Relaxed surfaces of B3TiNbIn (P-3m1)

Miller indices refer to the conventional cell with roughly a = 3.1 Å, c = 17.2 Å. A slab's termination, or an adsorbate's site, needn't be the most stable one. Unless it was free, the lattice is the bulk crystal's, which may come from another functional.

A (0001) slab (6 B, 2 In, 2 Nb and 2 Ti atoms), relaxed in r2SCAN:
12
Lattice="3.0858 0 0 -1.5429 2.6724 0 0 0 29.2376" pbc="T T F"
In 1.543 0.891 7.367
Nb 0 0 9.832
B 1.543 0.891 11.427
B 0 1.782 11.433
Ti 0 0 13.011
B 1.543 0.891 14.616
B 0 1.782 14.622
Ti 0 0 16.227
B 1.543 0.891 17.804
B 0 1.782 17.811
Nb 0 0 19.406
In 0 1.782 21.871

A (11-20) slab (42 B, 14 In, 14 Nb and 14 Ti atoms), relaxed in r2SCAN:
84
Lattice="5.3448 0 0 0 17.1849 0 0 0 24.0375" pbc="T T F"
In 2.009 7.168 7.007
In 3.336 10.017 7.007
B 1.864 3.161 7.433
B 3.642 3.178 7.425
Nb 0.118 4.575 7.357
Nb 5.227 12.61 7.357
B 1.702 14.007 7.425
B 3.481 14.024 7.433
B 1.813 0.008 7.518
Ti 0.037 1.548 7.484
Ti 5.308 15.637 7.484
B 3.532 17.176 7.518
In 4.682 7.185 8.508
In 0.663 9.999 8.508
Nb 2.77 4.766 8.814
Nb 2.575 12.419 8.814
Ti 2.711 1.611 8.945
Ti 2.634 15.574 8.945
B 0.884 -0.001 8.987
B 4.461 0.001 8.987
B 0.959 3.154 8.952
B 4.53 3.162 8.951
B 0.815 14.023 8.951
B 4.386 14.031 8.952
In 2.046 7.236 10.31
In 3.299 9.949 10.31
Nb 0.086 4.831 10.42
Nb 5.259 12.354 10.42
B 1.781 0 10.509
B 3.563 0 10.509
Ti 0.036 1.63 10.507
B 1.848 3.242 10.477
B 3.631 3.246 10.476
B 1.714 13.939 10.476
B 3.497 13.942 10.477
Ti 5.309 15.555 10.507
B 0.893 -0.001 12.019
B 4.452 0.001 12.019
Ti 2.707 1.649 12.019
B 0.952 3.257 12.019
B 4.52 3.256 12.019
Nb 2.751 4.861 12.019
In 4.722 7.254 12.019
In 0.623 9.931 12.019
Nb 2.594 12.324 12.019
B 0.825 13.929 12.019
B 4.393 13.928 12.019
Ti 2.638 15.536 12.019
B 1.781 0 13.529
B 3.563 0 13.529
Ti 0.036 1.63 13.53
Ti 5.309 15.555 13.53
B 1.848 3.242 13.561
B 3.631 3.246 13.561
Nb 0.086 4.831 13.618
Nb 5.259 12.354 13.618
B 1.714 13.939 13.561
B 3.497 13.942 13.561
In 2.046 7.236 13.727
In 3.299 9.949 13.727
B 0.884 -0.001 15.05
B 4.461 0.001 15.05
Ti 2.711 1.611 15.093
B 0.959 3.154 15.085
B 4.53 3.162 15.086
B 0.815 14.023 15.086
B 4.386 14.031 15.085
Ti 2.634 15.574 15.093
Nb 2.77 4.766 15.224
Nb 2.575 12.419 15.224
In 4.682 7.185 15.53
In 0.663 9.999 15.53
B 1.813 0.008 16.52
B 3.532 17.176 16.52
Ti 0.037 1.548 16.554
B 1.864 3.161 16.605
B 3.642 3.178 16.612
B 1.702 14.007 16.612
B 3.481 14.024 16.605
Ti 5.308 15.637 16.554
Nb 0.118 4.575 16.681
Nb 5.227 12.61 16.681
In 2.009 7.168 17.03
In 3.336 10.017 17.03

A (11-21) slab (42 B, 14 In, 14 Nb and 14 Ti atoms), relaxed in r2SCAN with the first 34 atoms held:
84
Lattice="5.3448 0 0 2.6724 17.254 0 0 0 25.2933" pbc="T T F"
Nb 2.672 11.938 10.682
B 4.454 13.524 10.825
B 6.236 13.521 10.824
Ti 2.672 15.102 10.966
B 4.454 16.703 11.11
B 6.236 16.701 11.11
Ti 5.345 1.048 11.254
B 1.782 2.629 11.395
B 3.563 2.627 11.395
Nb 5.345 4.213 11.538
In 1.782 6.648 11.756
In 3.563 9.364 12
Nb 5.345 11.8 12.219
B 3.563 13.383 12.361
B 7.126 13.386 12.361
Ti 5.345 14.964 12.503
B 3.563 16.563 12.647
B 7.126 16.566 12.647
Ti 2.672 0.91 12.79
B 0.891 2.489 12.932
B 4.454 2.491 12.932
Nb 2.672 4.075 13.074
In 4.454 6.51 13.293
In 6.236 9.226 13.537
Nb 2.672 11.662 13.756
B 4.454 13.248 13.898
B 6.236 13.245 13.898
Ti 2.672 14.827 14.04
B 4.454 16.428 14.184
B 6.236 16.425 14.183
Ti 5.345 0.772 14.327
B 1.782 2.353 14.469
B 3.563 2.351 14.469
Nb 5.345 3.937 14.611
In 6.469 9.836 7.27
Nb 2.654 12.409 7.636
B 4.458 13.798 7.784
B 6.234 13.812 7.798
Ti 2.673 15.432 7.969
B 4.484 16.979 8.133
B 6.206 16.975 8.132
Ti 5.344 1.278 8.246
In 1.639 6.963 8.347
B 1.793 2.903 8.366
B 3.57 2.924 8.366
Nb 5.381 4.33 8.476
In 3.665 9.704 8.697
Nb 5.344 12.133 9.083
B 3.559 13.712 9.31
B 7.13 13.717 9.313
Ti 5.344 15.249 9.42
B 3.558 16.842 9.596
B 7.132 16.844 9.597
Ti 2.675 1.191 9.7
B 0.891 2.717 9.873
B 4.457 2.732 9.875
Nb 2.66 4.33 9.935
In 4.371 6.786 9.922
In 6.239 9.5 10.388
In 1.779 6.375 14.905
In 3.647 9.088 15.371
Nb 5.357 11.544 15.359
B 3.56 13.142 15.419
B 7.126 13.157 15.42
Ti 5.342 14.683 15.593
B 3.557 16.285 15.696
B 7.132 16.287 15.697
Ti 2.673 0.625 15.874
B 0.888 2.157 15.98
B 4.458 2.162 15.984
Nb 2.673 3.741 16.21
In 4.352 6.17 16.596
Nb 2.637 11.544 16.817
In 6.378 8.911 16.946
B 4.448 12.95 16.927
B 6.224 12.972 16.927
Ti 2.673 14.596 17.047
B 6.206 16.149 17.16
B 4.483 16.153 17.161
Ti 5.344 0.443 17.324
B 1.783 2.063 17.496
B 3.56 2.076 17.509
Nb 5.363 3.465 17.657
In 1.548 6.038 18.023

A (11-23) slab (42 B, 14 In, 14 Nb and 14 Ti atoms), relaxed in r2SCAN with the first 32 atoms held:
84
Lattice="5.3448 0 0 2.6724 17.7974 0 0 0 26.2072" pbc="T T F"
In 6.236 8.41 11.224
Ti 5.345 14.24 11.196
Nb 5.345 3.014 11.368
B 3.563 15.79 11.613
B 7.126 15.792 11.614
Nb 2.672 10.771 11.859
In 1.782 5.375 12.004
Ti 5.345 17.342 12.032
B 4.454 12.308 12.274
B 6.236 12.306 12.273
B 0.891 1.075 12.444
B 4.454 1.077 12.444
In 3.563 8.008 12.713
Ti 2.672 13.839 12.686
Nb 2.672 2.613 12.858
B 4.454 15.391 13.104
B 6.236 15.388 13.103
Nb 5.345 10.369 13.349
In 4.454 4.974 13.494
Ti 2.672 16.94 13.521
B 3.563 11.905 13.763
B 7.126 11.907 13.763
B 1.782 0.676 13.934
B 3.563 0.674 13.934
In 6.236 7.607 14.203
Ti 5.345 13.438 14.176
Nb 5.345 2.211 14.348
B 3.563 14.987 14.593
B 7.126 14.99 14.594
Nb 2.672 9.968 14.839
In 1.782 4.572 14.984
Ti 5.345 16.539 15.011
Nb 5.372 12.126 7.499
B 3.562 13.477 7.826
B 7.123 13.487 7.83
In 6.39 9.301 7.951
Ti 5.343 15.101 8.302
B 3.536 16.584 8.725
B 7.156 16.586 8.728
In 1.879 6.34 8.756
Nb 2.667 11.663 8.895
Ti 2.672 0.315 9.119
B 4.454 13.177 9.324
B 6.234 13.178 9.331
In 3.659 8.886 9.446
B 0.887 1.924 9.526
B 4.458 1.923 9.531
Ti 2.673 14.66 9.685
Nb 2.667 3.32 9.86
B 4.459 16.202 10.148
B 6.229 16.202 10.148
In 4.539 5.756 10.236
Nb 5.334 11.196 10.334
Ti 2.672 17.769 10.523
B 3.567 12.728 10.798
B 7.124 12.717 10.791
B 1.783 1.458 10.967
B 3.56 1.458 10.965
B 4.457 11.523 15.242
B 6.234 11.524 15.241
B 0.893 0.265 15.417
B 4.45 0.254 15.41
Ti 2.673 13.011 15.685
Nb 2.684 1.786 15.873
In 3.478 7.225 15.972
B 4.461 14.578 16.059
B 6.231 14.577 16.059
Nb 5.35 9.662 16.347
Ti 2.671 16.12 16.522
B 1.786 11.058 16.681
B 3.559 11.059 16.676
In 4.358 4.096 16.762
B 4.456 17.602 16.876
B 6.235 17.602 16.884
Ti 5.345 12.667 17.088
Nb 5.351 1.319 17.312
In 6.139 6.642 17.451
B 3.534 14.193 17.479
B 7.154 14.195 17.482
Ti 5.347 15.678 17.905
In 1.627 3.681 18.257
B 3.567 17.292 18.377
B 7.128 17.302 18.381
Nb 2.645 0.856 18.708

A (11-22) slab (42 B, 14 In, 14 Nb and 14 Ti atoms), relaxed in r2SCAN with the first 33 atoms held:
84
Lattice="5.3448 0 0 0 17.4598 0 0 0 26.0149" pbc="T T F"
In 4.454 6.297 11.032
Ti 0 14.788 10.989
B 1.782 16.37 11.273
B 3.563 16.368 11.272
In 0.891 8.981 11.514
Ti 0 0.49 11.557
B 1.782 2.053 11.837
B 3.563 2.05 11.837
Nb 2.672 11.388 11.946
Nb 0 3.618 12.118
B 0.891 12.953 12.227
B 4.454 12.955 12.227
Ti 2.672 14.515 12.508
In 1.782 6.024 12.55
B 0.891 16.095 12.791
B 4.454 16.098 12.792
In 3.563 8.709 13.032
Ti 2.672 0.217 13.075
B 0.891 1.778 13.355
B 4.454 1.78 13.356
Nb 0 11.115 13.465
Nb 2.672 3.345 13.637
B 1.782 12.683 13.746
B 3.563 12.68 13.746
Ti 0 14.243 14.026
In 4.454 5.752 14.069
B 1.782 15.825 14.31
B 3.563 15.822 14.31
In 0.891 8.436 14.551
Ti 0 17.404 14.594
B 1.782 1.507 14.874
B 3.563 1.505 14.874
Nb 2.672 10.842 14.983
Nb 0.026 12.364 7.483
B 1.778 13.749 7.7
B 3.561 13.738 7.696
Ti 5.343 15.396 8.032
In 1.006 9.586 8.182
B 1.811 16.909 8.328
B 3.537 16.903 8.324
Ti 0 1.001 8.585
B 1.793 2.615 8.851
B 3.572 2.635 8.852
Nb 2.659 12.023 8.915
Nb 0.035 4.039 9.116
B 0.886 13.568 9.222
B 4.453 13.565 9.213
In 1.722 6.662 9.263
Ti 2.673 15.074 9.451
In 3.601 9.301 9.711
B 0.884 16.649 9.776
B 4.46 16.649 9.777
Ti 2.675 0.775 10.015
B 0.893 2.283 10.331
B 4.459 2.296 10.334
Nb 5.33 11.672 10.389
Nb 2.669 3.881 10.547
B 1.776 13.235 10.714
B 3.566 13.244 10.72
Nb 0.002 3.057 15.202
B 0.889 12.426 15.251
B 4.459 12.425 15.252
Ti 2.674 13.941 15.561
In 1.787 5.441 15.685
B 0.886 15.536 15.804
B 4.461 15.537 15.804
Ti 2.674 17.108 16.126
In 3.48 8.193 16.312
B 0.892 1.162 16.37
B 4.461 1.164 16.372
Nb 0.008 10.664 16.515
B 1.788 12.087 16.724
B 3.561 12.084 16.717
Nb 2.685 2.722 16.75
Ti 0.001 13.722 16.994
B 1.812 15.266 17.249
B 3.536 15.266 17.249
In 4.35 5.11 17.368
Ti 0.001 16.791 17.551
B 1.786 0.927 17.869
B 3.563 0.935 17.881
In 0.786 7.741 17.851
Nb 0.018 2.296 18.17
In 1.586 4.806 18.767

A (11-22) slab (42 B, 14 In, 14 Nb and 14 Ti atoms), relaxed in r2SCAN with the first 34 atoms held:
84
Lattice="5.3448 0 0 0 17.4598 0 0 0 26.447" pbc="T T F"
B 0.891 12.953 11.14
B 4.454 12.955 11.141
Ti 2.672 14.515 11.421
In 1.782 6.024 11.464
B 0.891 16.095 11.705
B 4.454 16.098 11.705
In 3.563 8.709 11.946
Ti 2.672 0.217 11.989
B 0.891 1.778 12.269
B 4.454 1.78 12.269
Nb 0 11.115 12.378
Nb 2.672 3.345 12.55
B 1.782 12.683 12.659
B 3.563 12.68 12.659
Ti 0 14.243 12.94
In 4.454 5.752 12.983
B 1.782 15.825 13.224
B 3.563 15.822 13.223
In 0.891 8.436 13.465
Ti 0 17.404 13.507
B 1.782 1.507 13.788
B 3.563 1.505 13.788
Nb 2.672 10.842 13.897
Nb 0 3.072 14.069
B 0.891 12.408 14.178
B 4.454 12.41 14.178
In 1.782 5.479 14.501
Ti 2.672 13.97 14.458
B 0.891 15.55 14.742
B 4.454 15.552 14.742
In 3.563 8.163 14.983
Ti 2.672 17.132 15.026
B 0.891 1.232 15.306
B 4.454 1.234 15.307
In 1.056 9.849 7.335
Nb 2.683 12.206 7.822
B 0.899 13.561 8.149
B 4.464 13.572 8.145
Ti 2.671 15.139 8.465
In 3.645 9.316 8.644
B 0.864 16.657 8.765
B 4.484 16.657 8.766
Ti 2.674 0.731 9.018
B 4.464 2.349 9.288
B 0.899 2.365 9.285
Nb 5.316 11.772 9.257
Nb 2.703 3.768 9.548
B 1.784 13.302 9.644
B 3.557 13.31 9.645
In 4.388 6.367 9.739
Ti 0.002 14.821 9.899
B 1.789 16.386 10.214
B 3.558 16.384 10.213
In 0.863 8.996 10.32
Ti 0.004 0.511 10.457
B 1.787 2.023 10.767
B 3.564 2.014 10.766
Nb 2.671 11.395 10.79
Nb 5.344 3.607 10.986
Nb 0.001 10.581 15.461
Nb 2.674 2.793 15.657
B 1.781 12.174 15.681
B 3.557 12.164 15.681
Ti 5.341 13.677 15.99
In 4.481 5.191 16.127
B 1.787 15.263 16.234
B 3.556 15.261 16.233
Ti 5.343 16.826 16.548
In 0.957 7.82 16.708
B 1.788 0.877 16.802
B 3.56 0.886 16.803
Nb 2.642 10.419 16.899
Nb 0.029 2.415 17.19
B 0.881 11.838 17.159
B 4.446 11.823 17.162
Ti 2.671 13.456 17.429
B 0.861 14.99 17.681
B 4.481 14.99 17.682
In 1.7 4.872 17.803
Ti 2.673 16.508 17.982
B 0.881 0.616 18.302
B 4.446 0.627 18.298
Nb 2.662 1.981 18.625
In 4.289 4.338 19.112

A (11-24) slab (42 B, 14 In, 14 Nb and 14 Ti atoms), relaxed in r2SCAN with the first 36 atoms held:
84
Lattice="5.3448 0 0 0 18.2595 0 0 0 26.7265" pbc="T T F"
Ti 0 13.619 11.368
B 0.891 0.396 11.538
B 4.454 0.398 11.538
In 1.782 4.717 11.45
Nb 2.672 10.107 11.746
B 1.782 15.132 11.912
B 3.563 15.129 11.911
Nb 2.672 1.895 12.076
B 0.891 11.603 12.284
B 4.454 11.606 12.285
In 3.563 7.284 12.372
Ti 0 16.642 12.454
Ti 2.672 13.097 12.82
In 4.454 4.196 12.902
B 1.782 18.136 12.991
B 3.563 18.134 12.99
Nb 0 9.585 13.198
B 0.891 14.608 13.363
B 4.454 14.61 13.364
Nb 0 1.373 13.528
B 1.782 11.084 13.737
B 3.563 11.082 13.736
In 0.891 6.763 13.824
Ti 2.672 16.121 13.906
Ti 0 12.576 14.272
In 1.782 3.674 14.354
B 0.891 17.612 14.442
B 4.454 17.615 14.443
Nb 2.672 9.064 14.651
B 1.782 14.089 14.816
B 3.563 14.086 14.815
Nb 2.672 0.852 14.98
B 0.891 10.56 15.188
B 4.454 10.563 15.189
In 3.563 6.241 15.276
Ti 0 15.599 15.358
Nb 0.021 11.878 7.483
In 0.928 9.141 7.693
B 1.786 13.166 7.954
B 3.555 13.161 7.96
Ti 0.001 14.73 8.562
Nb 2.685 11.242 8.855
In 3.594 8.387 9.103
B 1.811 16.167 9.102
B 3.537 16.172 9.102
B 0.891 12.722 9.419
B 4.457 12.73 9.416
Ti 5.344 17.654 9.608
In 4.509 5.344 9.773
Ti 2.673 14.172 9.902
B 1.787 0.964 10.147
B 3.557 0.971 10.143
Nb 5.325 10.687 10.271
B 0.885 15.668 10.488
B 4.459 15.669 10.488
Nb 5.344 2.333 10.593
In 0.884 7.869 10.745
B 1.782 12.139 10.835
B 3.564 12.153 10.846
Ti 2.672 17.198 10.989
Ti 2.673 12.02 15.737
B 1.78 17.065 15.881
B 3.563 17.079 15.891
In 4.461 3.089 15.982
Nb 0.001 8.626 16.134
B 0.886 13.549 16.239
B 4.46 13.55 16.239
Nb 0.02 0.271 16.456
B 1.788 9.988 16.583
B 3.558 9.995 16.58
Ti 2.672 15.046 16.824
In 0.836 5.614 16.953
Ti 0.001 11.564 17.118
B 0.888 16.488 17.31
B 4.454 16.496 17.307
In 1.751 2.571 17.624
B 1.808 13.046 17.624
B 3.534 13.051 17.625
Nb 2.66 17.976 17.872
Ti 5.343 14.488 18.165
B 1.79 16.057 18.767
B 3.559 16.052 18.772
In 4.416 1.818 19.034
Nb 5.324 17.34 19.243

A (11-25) slab (48 B, 16 In, 16 Nb and 16 Ti atoms), relaxed in r2SCAN with the first 46 atoms held:
96
Lattice="5.3448 0 0 2.6724 18.8371 0 0 0 28.5514" pbc="T T F"
Nb 2.672 9.418 11.613
In 3.563 6.555 12.019
B 4.454 17.959 12.065
B 6.236 17.957 12.064
B 3.563 14.413 12.164
B 7.126 14.415 12.165
In 4.454 3.435 12.31
B 4.454 10.871 12.265
B 6.236 10.868 12.264
Nb 5.345 0.573 12.716
Ti 5.345 15.879 12.822
Ti 2.672 12.317 12.914
Nb 5.345 8.786 13.02
In 0.891 5.923 13.427
B 3.563 17.325 13.471
B 7.126 17.327 13.472
B 4.454 13.783 13.572
B 6.236 13.781 13.571
In 1.782 2.803 13.717
B 1.782 10.239 13.673
B 3.563 10.237 13.672
Nb 5.345 18.778 14.123
Ti 2.672 15.247 14.23
Ti 5.345 11.685 14.322
Nb 2.672 8.154 14.428
In 3.563 5.291 14.834
B 4.454 16.695 14.88
B 6.236 16.693 14.879
B 3.563 13.149 14.979
B 7.126 13.151 14.98
In 4.454 2.172 15.125
B 4.454 9.607 15.08
B 6.236 9.605 15.079
Nb 2.672 18.146 15.531
Ti 5.345 14.615 15.637
Ti 2.672 11.053 15.729
Nb 5.345 7.522 15.836
In 0.891 4.66 16.242
B 3.563 16.061 16.286
B 7.126 16.064 16.287
B 4.454 12.519 16.388
B 6.236 12.517 16.387
In 1.782 1.54 16.532
B 1.782 8.975 16.488
B 3.563 8.973 16.487
Nb 5.345 17.514 16.939
In 6.304 8.744 7.466
Nb 5.363 11.495 7.516
B 3.555 12.76 8.079
B 7.12 12.77 8.075
In 3.648 8.054 8.819
Nb 2.657 10.794 8.82
Ti 5.344 14.27 8.796
B 3.536 15.664 9.445
B 7.152 15.664 9.445
B 4.454 12.208 9.5
B 6.229 12.21 9.506
Ti 2.671 13.616 10.093
Ti 5.342 17.109 10.066
Nb 5.341 10.104 10.214
In 6.267 7.229 10.402
In 1.825 4.179 10.666
B 3.556 18.637 10.719
B 7.131 18.633 10.723
B 4.458 15.06 10.788
B 6.228 15.062 10.789
B 1.78 11.522 10.869
B 3.565 11.525 10.873
Nb 2.67 1.128 11.279
Ti 2.671 16.547 11.401
Ti 5.342 12.954 11.531
Ti 2.675 13.978 17.02
Ti 5.346 10.385 17.15
Nb 2.675 6.967 17.272
B 4.453 15.407 17.678
B 6.237 15.41 17.683
B 4.461 8.295 17.832
B 6.231 8.299 17.829
B 1.789 11.87 17.763
B 3.559 11.872 17.763
In 3.519 3.916 17.885
In 4.423 0.866 18.149
Nb 2.676 16.828 18.337
Ti 2.675 9.823 18.485
Ti 5.346 13.316 18.458
B 7.133 14.722 19.045
B 4.481 11.268 19.107
B 6.21 11.268 19.107
B 3.563 14.724 19.052
In 1.697 0.041 19.733
Nb 5.361 16.138 19.731
Ti 2.673 12.662 19.755
B 4.463 14.172 20.472
B 6.242 14.162 20.477
Nb 2.654 15.437 21.035
In 7.058 18.188 21.085
